Relaxed structures from a DFT study of a 4-layer stack of MoSi2N4 in AbBcBbA BcCaCcB AbBcBbA BcCaCcB stacking; sites lettered from the bottom, anions in capitals

They can include metastable forms, forms that only their symmetry keeps from distorting, and reference structures, such as a clean host or a free molecule. Many lattices were held, and may come from another functional.

A free-standing sheet (4 Mo, 16 N and 8 Si atoms), relaxed in r2SCAN+rVV10:
28
Lattice="2.5036 -1.4454 0 2.5036 1.4454 0 0 0 52" pbc="T T F"
N 0 0 7.62
Si 1.669 0 8.115
N 1.669 0 9.85
Mo 3.338 0 11.096
N 1.669 0 12.342
Si 1.669 0 14.077
N 0 0 14.569
N 1.669 0 17.56
Si 3.338 0 18.053
N 3.338 0 19.787
Mo 0 0 21.033
N 3.338 0 22.279
Si 3.338 0 24.013
N 1.669 0 24.507
N 0 0 27.494
Si 1.669 0 27.986
N 1.669 0 29.721
Mo 3.338 0 30.967
N 1.669 0 32.213
Si 1.669 0 33.947
N 0 0 34.439
N 1.669 0 37.431
Si 3.338 0 37.924
N 3.338 0 39.658
Mo 0 0 40.904
N 3.338 0 42.151
Si 3.338 0 43.885
N 1.669 0 44.38

A free-standing sheet (4 Mo, 16 N and 8 Si atoms), relaxed in rev-vdW-DF2:
28
Lattice="2.5144 -1.4517 0 2.5144 1.4517 0 0 0 52" pbc="T T F"
N 0 0 7.546
Si 1.676 0 8.048
N 1.676 0 9.793
Mo 3.353 0 11.039
N 1.676 0 12.285
Si 1.676 0 14.03
N 0 0 14.53
N 1.676 0 17.522
Si 3.353 0 18.024
N 3.353 0 19.768
Mo 0 0 21.014
N 3.353 0 22.26
Si 3.353 0 24.004
N 1.676 0 24.506
N 0 0 27.495
Si 1.676 0 27.996
N 1.676 0 29.74
Mo 3.353 0 30.986
N 1.676 0 32.232
Si 1.676 0 33.977
N 0 0 34.477
N 1.676 0 37.469
Si 3.353 0 37.971
N 3.353 0 39.715
Mo 0 0 40.961
N 3.353 0 42.207
Si 3.353 0 43.952
N 1.676 0 44.454

A free-standing sheet (4 Mo, 16 N and 8 Si atoms), relaxed in optB86b-vdW:
28
Lattice="2.5139 -1.4514 0 2.5139 1.4514 0 0 0 52" pbc="T T F"
N 0 0 7.543
Si 1.676 0 8.048
N 1.676 0 9.793
Mo 3.352 0 11.039
N 1.676 0 12.285
Si 1.676 0 14.03
N 0 0 14.534
N 1.676 0 17.519
Si 3.352 0 18.023
N 3.352 0 19.768
Mo 0 0 21.014
N 3.352 0 22.26
Si 3.352 0 24.005
N 1.676 0 24.509
N 0 0 27.492
Si 1.676 0 27.995
N 1.676 0 29.74
Mo 3.352 0 30.986
N 1.676 0 32.232
Si 1.676 0 33.977
N 0 0 34.48
N 1.676 0 37.466
Si 3.352 0 37.97
N 3.352 0 39.715
Mo 0 0 40.961
N 3.352 0 42.207
Si 3.352 0 43.952
N 1.676 0 44.457

A free-standing sheet (4 Mo, 16 N and 8 Si atoms), relaxed in LDA:
28
Lattice="2.4929 -1.4392 0 2.4929 1.4392 0 0 0 52" pbc="T T F"
N 0 0 7.674
Si 1.662 0 8.169
N 1.662 0 9.902
Mo 3.324 0 11.133
N 1.662 0 12.364
Si 1.662 0 14.096
N 0 0 14.589
N 1.662 0 17.587
Si 3.324 0 18.082
N 3.324 0 19.814
Mo 0 0 21.045
N 3.324 0 22.276
Si 3.324 0 24.008
N 1.662 0 24.503
N 0 0 27.498
Si 1.662 0 27.992
N 1.662 0 29.724
Mo 3.324 0 30.955
N 1.662 0 32.186
Si 1.662 0 33.918
N 0 0 34.412
N 1.662 0 37.41
Si 3.324 0 37.904
N 3.324 0 39.636
Mo 0 0 40.867
N 3.324 0 42.098
Si 3.324 0 43.831
N 1.662 0 44.326
